Relaxed structures from a DFT study of the Ga vacancy at the threading edge (a-type) dislocation in GaN (P63mc)

They can include metastable forms and reference structures, such as a clean host or a free molecule. Learned potentials proposed many of the starting structures, and made any amorphous part.

The defect in the dipole's cell (Ga339N340, charge -3), relaxed in r2SCAN:
679
Lattice="27.1054 0 -0.0001 1.511 27.6512 -0.0001 0 0 10.3674" pbc="T T T"
Ga 12.823 1.766 -0.001
Ga 17.881 4.293 -0.001
Ga 7.87 4.747 0
Ga 19.522 7.013 0.002
Ga 22.721 7.032 0
Ga 16.334 7.079 0.001
Ga 13.169 7.217 -0.001
Ga 10.045 7.405 0
Ga 17.975 9.811 0.007
Ga 21.075 9.771 0.005
Ga 24.168 9.847 0.003
Ga 14.915 9.956 0.007
Ga 27.196 10.046 0.002
Ga 11.9 10.142 0.006
Ga 8.973 10.423 0.001
Ga 19.521 12.546 0.007
Ga 22.582 12.561 0.002
Ga 16.506 12.71 0.01
Ga 25.588 12.767 0
Ga 13.511 12.912 0.008
Ga 1.443 13.062 0.001
Ga 10.534 13.135 0.007
Ga 4.452 13.271 0.004
Ga 7.518 13.293 0.006
Ga 18.07 15.443 0.02
Ga 15.099 15.683 0.01
Ga 12.095 15.876 0.01
Ga 2.891 15.98 0.004
Ga 9.055 16.023 0.009
Ga 5.97 16.062 0.006
Ga 16.768 18.436 0.018
Ga 13.731 18.615 0.012
Ga 1.253 18.687 -0.001
Ga 4.37 18.799 0.003
Ga 7.511 18.819 0.006
Ga 10.641 18.753 0.009
Ga 23.126 21.119 0.017
Ga 15.633 21.281 0.017
Ga 12.369 21.446 0.006
Ga 9.128 21.541 0.003
Ga 5.886 21.556 0.001
Ga 17.554 23.878 0.009
Ga 14.167 24.066 0.002
Ga 10.821 24.221 0
Ga 15.951 26.654 0.002
Ga 12.563 26.831 0
Ga 19.675 18.127 0.052
Ga 18.955 21.087 0.092
N 21.08 9.776 1.949
N 24.175 9.854 1.946
N 27.211 10.059 1.945
N 3.036 10.382 1.928
N 8.945 10.428 1.931
N 5.989 10.657 1.907
N 19.528 12.552 1.941
N 22.582 12.564 1.936
N 25.581 12.781 1.94
N 1.436 13.073 1.94
N 10.538 13.147 1.946
N 4.439 13.3 1.935
N 7.529 13.322 1.937
N 21.049 15.237 1.91
N 18.085 15.472 1.95
N 24.012 15.479 1.924
N 26.966 15.789 1.938
N 2.882 15.995 1.942
N 9.064 16.037 1.948
N 5.97 16.073 1.946
N 22.44 18.119 1.893
N 16.761 18.459 1.949
N 25.326 18.495 1.923
N 1.261 18.694 1.94
N 4.373 18.8 1.947
N 26.459 21.31 1.947
N 19.52 1.537 1.962
N 16.191 1.596 1.964
N 22.855 1.576 1.961
N 12.82 1.75 1.964
N 26.241 1.716 1.961
N 2.553 1.901 1.964
N 9.426 1.923 1.966
N 5.995 2.082 1.972
N 17.881 4.285 1.961
N 21.164 4.268 1.959
N 24.471 4.335 1.959
N 14.587 4.38 1.962
N 0.725 4.492 1.962
N 11.247 4.543 1.965
N 4.163 4.707 1.97
N 7.824 4.731 1.972
N 19.524 7.013 1.957
N 22.734 7.031 1.955
N 16.323 7.082 1.958
N 25.956 7.145 1.955
N 13.123 7.226 1.96
N 2.091 7.364 1.954
N 9.896 7.425 1.957
N 5.213 7.801 1.956
N 6.782 7.814 1.957
N 17.978 9.819 1.952
N 14.911 9.971 1.955
N 11.882 10.159 1.952
N 16.516 12.729 1.952
N 13.517 12.932 1.953
N 15.104 15.704 1.953
N 12.101 15.89 1.952
N 19.728 18.212 1.95
N 13.726 18.623 1.954
N 7.514 18.82 1.951
N 10.642 18.757 1.953
N 18.859 21.126 1.98
N 23.112 21.061 1.963
N 15.602 21.276 1.966
N 12.359 21.436 1.96
N 2.633 21.468 1.952
N 5.887 21.541 1.955
N 9.126 21.529 1.958
N 21.031 23.669 1.971
N 24.507 23.849 1.961
N 17.53 23.886 1.969
N 14.156 24.049 1.963
N 27.926 24.056 1.956
N 4.185 24.207 1.958
N 10.819 24.199 1.962
N 7.507 24.257 1.96
N 19.349 26.473 1.967
N 22.71 26.466 1.965
N 15.944 26.639 1.966
N 26.121 26.615 1.961
N 2.43 26.797 1.96
N 12.562 26.808 1.964
N 5.826 26.956 1.964
N 9.183 26.959 1.965
Ga 21.658 19.774 2.49
Ga 17.848 0.676 2.59
Ga 21.191 0.67 2.588
Ga 14.473 0.824 2.592
Ga 24.575 0.806 2.588
Ga 0.88 0.987 2.589
Ga 11.089 0.998 2.592
Ga 4.306 1.163 2.588
Ga 7.683 1.167 2.589
Ga 16.216 3.44 2.592
Ga 19.519 3.38 2.592
Ga 22.83 3.418 2.59
Ga 12.882 3.588 2.592
Ga 26.182 3.554 2.59
Ga 2.48 3.742 2.593
Ga 9.502 3.767 2.595
Ga 5.996 3.961 2.595
Ga 17.907 6.124 2.595
Ga 21.135 6.105 2.594
Ga 14.685 6.221 2.595
Ga 24.375 6.172 2.592
Ga 0.529 6.325 2.591
Ga 11.452 6.381 2.593
Ga 3.818 6.526 2.593
Ga 8.179 6.552 2.595
Ga 19.519 8.849 2.598
Ga 16.402 8.922 2.6
Ga 22.652 8.865 2.597
Ga 25.761 8.976 2.597
Ga 13.329 9.069 2.6
Ga 1.701 9.186 2.598
Ga 10.296 9.254 2.601
Ga 4.612 9.555 2.594
Ga 7.381 9.574 2.594
Ga 21.059 11.604 2.597
Ga 17.979 11.652 2.601
Ga 24.138 11.682 2.595
Ga 14.957 11.819 2.601
Ga 27.151 11.901 2.593
Ga 11.956 12.011 2.599
Ga 3.007 12.202 2.595
Ga 8.979 12.249 2.598
Ga 5.99 12.412 2.597
Ga 19.511 14.37 2.597
Ga 22.584 14.378 2.59
Ga 16.532 14.579 2.6
Ga 25.574 14.617 2.587
Ga 13.548 14.786 2.599
Ga 1.43 14.907 2.592
Ga 10.543 14.982 2.599
Ga 4.444 15.106 2.597
Ga 7.512 15.128 2.6
Ga 21.024 17.021 2.569
Ga 18.182 17.345 2.587
Ga 23.979 17.302 2.577
Ga 15.201 17.561 2.6
Ga 26.904 17.631 2.586
Ga 12.152 17.733 2.598
Ga 2.843 17.822 2.593
Ga 5.95 17.898 2.596
Ga 9.067 17.865 2.598
Ga 17.227 20.28 2.572
Ga 24.896 20.294 2.559
Ga 13.944 20.459 2.588
Ga 28.148 20.517 2.579
Ga 4.282 20.631 2.587
Ga 10.723 20.592 2.592
Ga 7.507 20.653 2.592
Ga 19.2 22.877 2.588
Ga 22.816 22.903 2.586
Ga 15.803 23.104 2.585
Ga 26.271 23.138 2.581
Ga 2.539 23.303 2.584
Ga 12.456 23.272 2.589
Ga 5.858 23.38 2.588
Ga 9.152 23.369 2.59
Ga 21.024 25.551 2.586
Ga 17.606 25.71 2.591
Ga 24.445 25.699 2.583
Ga 14.218 25.885 2.59
Ga 27.867 25.893 2.585
Ga 10.845 26.045 2.59
Ga 4.159 26.052 2.587
Ga 7.506 26.105 2.588
N 21.678 19.899 4.441
N 17.912 6.132 4.548
N 21.128 6.116 4.547
N 14.71 6.224 4.548
N 24.35 6.182 4.545
N 0.448 6.322 4.541
N 11.537 6.372 4.544
N 3.563 6.493 4.523
N 8.441 6.517 4.525
N 19.517 8.845 4.543
N 16.404 8.912 4.544
N 22.646 8.862 4.54
N 25.745 8.969 4.538
N 13.344 9.052 4.543
N 1.664 9.17 4.534
N 10.337 9.233 4.538
N 4.541 9.544 4.506
N 7.456 9.563 4.508
N 17.97 11.634 4.54
N 21.058 11.592 4.536
N 24.144 11.67 4.533
N 14.944 11.793 4.543
N 27.159 11.885 4.534
N 11.949 11.989 4.543
N 3.005 12.197 4.527
N 8.984 12.243 4.531
N 5.992 12.377 4.518
N 19.503 14.346 4.529
N 22.591 14.361 4.52
N 16.503 14.534 4.538
N 25.587 14.599 4.525
N 13.529 14.757 4.545
N 1.441 14.892 4.532
N 10.531 14.967 4.541
N 4.452 15.087 4.533
N 7.504 15.11 4.535
N 21.044 17.001 4.489
N 18.095 17.245 4.516
N 23.982 17.288 4.501
N 15.17 17.527 4.546
N 26.907 17.612 4.529
N 12.135 17.715 4.546
N 2.846 17.808 4.536
N 5.947 17.888 4.541
N 9.056 17.853 4.544
N 17.15 20.256 4.541
N 24.896 20.297 4.516
N 28.15 20.518 4.538
N 4.281 20.632 4.544
N 10.714 20.591 4.55
N 7.503 20.654 4.548
N 26.276 23.162 4.548
N 2.542 23.322 4.548
N 5.858 23.394 4.55
N 27.871 25.928 4.55
N 17.845 0.705 4.557
N 21.193 0.701 4.555
N 24.577 0.843 4.551
N 14.473 0.853 4.556
N 0.88 1.02 4.553
N 11.09 1.025 4.557
N 4.309 1.197 4.559
N 7.679 1.199 4.56
N 19.518 3.401 4.553
N 22.827 3.443 4.551
N 16.217 3.46 4.553
N 12.892 3.606 4.554
N 26.172 3.579 4.551
N 2.464 3.761 4.558
N 9.519 3.781 4.56
N 5.997 4.026 4.571
N 13.924 20.454 4.55
N 19.218 22.964 4.563
N 22.835 22.95 4.557
N 15.796 23.131 4.558
N 12.449 23.29 4.554
N 9.148 23.381 4.552
N 21.028 25.588 4.563
N 17.606 25.745 4.559
N 24.454 25.743 4.55
N 14.214 25.915 4.556
N 4.163 26.081 4.552
N 7.505 26.126 4.554
N 10.839 26.071 4.556
N 20.308 19.868 4.992
Ga 4.886 7.714 5.089
Ga 7.113 7.733 5.091
Ga 22.401 18.136 5.142
Ga 18.88 21.112 5.116
Ga 23.16 21.11 5.134
Ga 16.188 1.614 5.182
Ga 19.518 1.553 5.181
Ga 22.856 1.598 5.18
Ga 26.241 1.744 5.179
Ga 12.822 1.767 5.183
Ga 2.551 1.926 5.179
Ga 9.43 1.942 5.181
Ga 5.995 2.116 5.178
Ga 17.881 4.293 5.183
Ga 21.161 4.278 5.182
Ga 24.464 4.348 5.179
Ga 14.592 4.387 5.181
Ga 0.708 4.5 5.176
Ga 11.265 4.545 5.178
Ga 4.12 4.726 5.182
Ga 7.87 4.748 5.184
Ga 19.522 7.014 5.185
Ga 22.721 7.033 5.183
Ga 16.334 7.079 5.185
Ga 25.912 7.142 5.181
Ga 13.168 7.217 5.183
Ga 1.946 7.349 5.181
Ga 10.045 7.406 5.183
Ga 17.975 9.812 5.191
Ga 21.075 9.772 5.189
Ga 24.168 9.848 5.188
Ga 14.914 9.955 5.19
Ga 27.195 10.047 5.186
Ga 11.9 10.142 5.19
Ga 3.013 10.377 5.183
Ga 8.973 10.423 5.185
Ga 5.992 10.579 5.173
Ga 19.522 12.547 5.192
Ga 22.581 12.562 5.188
Ga 16.504 12.708 5.19
Ga 25.587 12.77 5.183
Ga 13.511 12.912 5.191
Ga 1.443 13.062 5.184
Ga 10.534 13.135 5.19
Ga 4.452 13.271 5.187
Ga 7.518 13.293 5.189
Ga 21.042 15.257 5.19
Ga 18.063 15.441 5.188
Ga 24.01 15.472 5.176
Ga 15.097 15.683 5.191
Ga 26.972 15.774 5.18
Ga 12.094 15.876 5.192
Ga 2.89 15.98 5.187
Ga 9.054 16.023 5.192
Ga 5.97 16.062 5.189
Ga 19.652 18.097 5.187
Ga 16.765 18.438 5.191
Ga 25.307 18.486 5.176
Ga 13.727 18.617 5.191
Ga 1.253 18.688 5.182
Ga 4.37 18.799 5.186
Ga 7.51 18.819 5.189
Ga 10.639 18.753 5.191
Ga 15.613 21.282 5.176
Ga 26.459 21.326 5.164
Ga 12.363 21.446 5.184
Ga 2.632 21.484 5.177
Ga 9.126 21.541 5.185
Ga 5.886 21.556 5.182
Ga 21.012 23.702 5.19
Ga 17.544 23.893 5.189
Ga 24.513 23.9 5.181
Ga 14.163 24.07 5.183
Ga 27.927 24.09 5.178
Ga 4.187 24.236 5.18
Ga 10.82 24.222 5.183
Ga 7.507 24.28 5.182
Ga 19.344 26.495 5.181
Ga 22.71 26.492 5.178
Ga 15.948 26.658 5.184
Ga 26.124 26.652 5.178
Ga 2.432 26.831 5.179
Ga 12.562 26.832 5.183
Ga 5.831 26.986 5.179
Ga 9.18 26.986 5.181
N 19.52 1.537 7.146
N 16.191 1.595 7.148
N 22.855 1.576 7.145
N 12.82 1.75 7.148
N 26.244 1.722 7.144
N 2.555 1.904 7.147
N 9.426 1.925 7.15
N 17.881 4.285 7.144
N 21.164 4.268 7.143
N 24.47 4.337 7.143
N 14.587 4.38 7.146
N 0.725 4.494 7.145
N 11.247 4.543 7.149
N 19.524 7.013 7.14
N 22.734 7.032 7.139
N 16.323 7.082 7.142
N 25.955 7.146 7.139
N 13.123 7.224 7.143
N 2.091 7.364 7.137
N 9.896 7.424 7.141
N 5.213 7.801 7.14
N 6.782 7.813 7.141
N 17.979 9.82 7.136
N 21.079 9.779 7.132
N 24.173 9.858 7.131
N 14.908 9.965 7.137
N 27.212 10.058 7.129
N 11.881 10.157 7.135
N 3.036 10.38 7.112
N 8.944 10.427 7.114
N 5.989 10.656 7.091
N 19.529 12.559 7.126
N 22.577 12.576 7.121
N 16.507 12.711 7.133
N 25.583 12.778 7.122
N 13.513 12.926 7.136
N 1.437 13.071 7.123
N 10.536 13.145 7.13
N 4.439 13.298 7.119
N 7.528 13.321 7.121
N 21.042 15.286 7.106
N 18.05 15.431 7.124
N 24.021 15.472 7.107
N 15.091 15.693 7.136
N 26.972 15.784 7.121
N 12.094 15.887 7.135
N 2.885 15.993 7.125
N 9.061 16.036 7.132
N 5.97 16.072 7.129
N 19.563 18.077 7.109
N 22.476 18.141 7.053
N 16.707 18.447 7.135
N 25.355 18.5 7.113
N 13.696 18.626 7.135
N 1.276 18.694 7.124
N 4.379 18.8 7.131
N 7.512 18.82 7.134
N 10.631 18.759 7.136
N 18.584 21.164 7.083
N 23.45 21.169 7.07
N 15.51 21.297 7.135
N 26.558 21.333 7.12
N 12.329 21.444 7.14
N 2.664 21.475 7.132
N 5.894 21.544 7.137
N 9.119 21.532 7.14
N 24.543 23.893 7.145
N 14.144 24.059 7.146
N 27.943 24.071 7.139
N 4.191 24.213 7.141
N 10.814 24.204 7.145
N 7.507 24.26 7.144
N 22.711 26.465 7.149
N 15.943 26.639 7.149
N 26.131 26.629 7.144
N 2.434 26.804 7.143
N 12.559 26.811 7.147
N 5.827 26.959 7.147
N 9.182 26.961 7.149
N 5.995 2.083 7.155
N 4.163 4.708 7.154
N 7.824 4.731 7.156
N 21.031 23.644 7.162
N 17.516 23.888 7.154
N 19.349 26.467 7.151
Ga 19.924 19.934 7.579
Ga 23.994 17.297 7.746
Ga 22.137 19.961 7.695
Ga 17.848 0.673 7.774
Ga 21.189 0.67 7.772
Ga 14.473 0.825 7.776
Ga 24.579 0.815 7.772
Ga 0.883 0.992 7.773
Ga 11.088 1 7.776
Ga 4.306 1.165 7.771
Ga 7.682 1.168 7.773
Ga 16.216 3.439 7.776
Ga 19.519 3.38 7.775
Ga 22.829 3.419 7.774
Ga 12.883 3.588 7.776
Ga 26.183 3.558 7.774
Ga 2.48 3.744 7.777
Ga 9.502 3.767 7.779
Ga 5.996 3.962 7.779
Ga 17.908 6.124 7.779
Ga 21.135 6.106 7.777
Ga 14.686 6.22 7.778
Ga 24.374 6.173 7.776
Ga 0.529 6.327 7.774
Ga 11.451 6.38 7.777
Ga 3.818 6.526 7.776
Ga 8.179 6.552 7.779
Ga 19.52 8.849 7.782
Ga 16.402 8.921 7.784
Ga 22.651 8.867 7.781
Ga 25.76 8.978 7.781
Ga 13.326 9.065 7.784
Ga 1.701 9.186 7.782
Ga 10.295 9.252 7.785
Ga 4.612 9.554 7.777
Ga 7.381 9.573 7.778
Ga 21.058 11.608 7.78
Ga 17.981 11.653 7.784
Ga 24.134 11.688 7.778
Ga 14.95 11.809 7.785
Ga 27.152 11.899 7.777
Ga 11.952 12.008 7.783
Ga 3.008 12.2 7.779
Ga 8.977 12.247 7.782
Ga 5.99 12.411 7.781
Ga 19.512 14.382 7.779
Ga 22.575 14.396 7.772
Ga 16.508 14.549 7.786
Ga 25.578 14.611 7.771
Ga 13.536 14.778 7.784
Ga 1.434 14.903 7.776
Ga 10.538 14.979 7.783
Ga 4.446 15.104 7.781
Ga 7.511 15.127 7.783
Ga 21.03 17.096 7.757
Ga 18.064 17.252 7.805
Ga 15.151 17.547 7.783
Ga 26.923 17.624 7.77
Ga 12.131 17.729 7.783
Ga 2.852 17.818 7.777
Ga 5.951 17.897 7.78
Ga 9.06 17.863 7.782
Ga 17.018 20.276 7.789
Ga 25.05 20.319 7.763
Ga 13.886 20.461 7.778
Ga 28.199 20.521 7.766
Ga 4.296 20.631 7.772
Ga 10.707 20.593 7.777
Ga 7.506 20.654 7.776
Ga 19.157 22.887 7.78
Ga 22.88 22.919 7.758
Ga 15.778 23.115 7.771
Ga 26.296 23.152 7.759
Ga 2.549 23.308 7.767
Ga 12.446 23.277 7.773
Ga 5.861 23.383 7.772
Ga 9.15 23.371 7.774
Ga 21.026 25.542 7.768
Ga 17.603 25.713 7.777
Ga 24.459 25.722 7.77
Ga 14.214 25.891 7.776
Ga 27.873 25.903 7.77
Ga 10.843 26.048 7.774
Ga 4.161 26.056 7.771
Ga 7.506 26.108 7.772
N 17.844 0.704 9.74
N 21.193 0.701 9.739
N 14.474 0.85 9.74
N 24.577 0.843 9.736
N 0.88 1.02 9.738
N 11.09 1.024 9.741
N 4.31 1.197 9.743
N 7.68 1.199 9.744
N 19.518 3.401 9.736
N 22.827 3.443 9.735
N 16.217 3.46 9.737
N 12.892 3.605 9.738
N 26.173 3.579 9.735
N 2.465 3.761 9.742
N 9.519 3.78 9.744
N 17.911 6.132 9.732
N 21.128 6.116 9.731
N 14.71 6.224 9.731
N 24.35 6.181 9.729
N 0.448 6.322 9.725
N 11.537 6.372 9.728
N 3.563 6.493 9.707
N 8.441 6.517 9.709
N 19.516 8.844 9.727
N 16.404 8.912 9.728
N 22.646 8.862 9.724
N 25.745 8.968 9.721
N 13.345 9.052 9.727
N 1.664 9.17 9.718
N 10.338 9.233 9.722
N 4.541 9.544 9.69
N 7.457 9.563 9.692
N 17.969 11.633 9.723
N 21.058 11.591 9.719
N 24.145 11.669 9.716
N 14.945 11.793 9.728
N 27.16 11.883 9.718
N 11.949 11.989 9.727
N 3.005 12.197 9.711
N 8.984 12.243 9.715
N 5.992 12.377 9.702
N 19.5 14.342 9.708
N 22.593 14.358 9.701
N 16.508 14.537 9.726
N 25.59 14.595 9.71
N 13.53 14.757 9.729
N 1.442 14.892 9.716
N 10.532 14.967 9.725
N 4.453 15.087 9.717
N 7.504 15.11 9.719
N 21.037 17 9.667
N 18.111 17.251 9.731
N 23.985 17.279 9.678
N 15.172 17.525 9.729
N 26.908 17.611 9.713
N 12.137 17.715 9.731
N 2.847 17.808 9.721
N 5.948 17.888 9.725
N 9.057 17.853 9.728
N 20.256 19.842 9.691
N 21.804 19.843 9.723
N 17.176 20.253 9.746
N 24.889 20.305 9.73
N 13.933 20.454 9.741
N 28.15 20.519 9.729
N 4.281 20.633 9.73
N 10.717 20.591 9.736
N 7.504 20.655 9.733
N 19.227 22.933 9.744
N 22.84 22.943 9.734
N 15.799 23.125 9.74
N 26.278 23.161 9.729
N 2.542 23.322 9.732
N 12.451 23.288 9.738
N 5.859 23.394 9.734
N 9.149 23.381 9.736
N 21.029 25.589 9.743
N 17.61 25.736 9.744
N 24.454 25.743 9.739
N 14.215 25.913 9.741
N 27.871 25.928 9.735
N 4.163 26.081 9.737
N 7.506 26.126 9.738
N 10.84 26.07 9.74
N 5.997 4.026 9.755
Ga 4.886 7.714 10.273
Ga 7.113 7.732 10.275
Ga 22.407 18.095 10.349
Ga 16.188 1.613 10.366
Ga 19.518 1.553 10.365
Ga 22.856 1.598 10.363
Ga 26.241 1.743 10.364
Ga 2.551 1.926 10.364
Ga 9.43 1.942 10.365
Ga 5.996 2.116 10.362
Ga 21.161 4.278 10.365
Ga 24.464 4.348 10.363
Ga 14.592 4.387 10.365
Ga 0.708 4.5 10.36
Ga 11.266 4.545 10.362
Ga 4.12 4.726 10.366
Ga 25.912 7.142 10.364
Ga 1.947 7.349 10.364
Ga 3.013 10.377 10.366
Ga 5.992 10.579 10.357
Ga 21.04 15.254 10.358
Ga 24.013 15.467 10.358
Ga 26.973 15.774 10.365
Ga 25.304 18.481 10.357
Ga 26.454 21.328 10.361
Ga 2.63 21.485 10.365
Ga 21.013 23.706 10.361
Ga 24.512 23.894 10.36
Ga 27.926 24.089 10.361
Ga 4.187 24.235 10.364
Ga 7.508 24.279 10.366
Ga 19.344 26.494 10.365
Ga 22.71 26.493 10.362
Ga 26.124 26.651 10.364
Ga 2.432 26.831 10.363
Ga 5.831 26.985 10.363
Ga 9.18 26.985 10.365
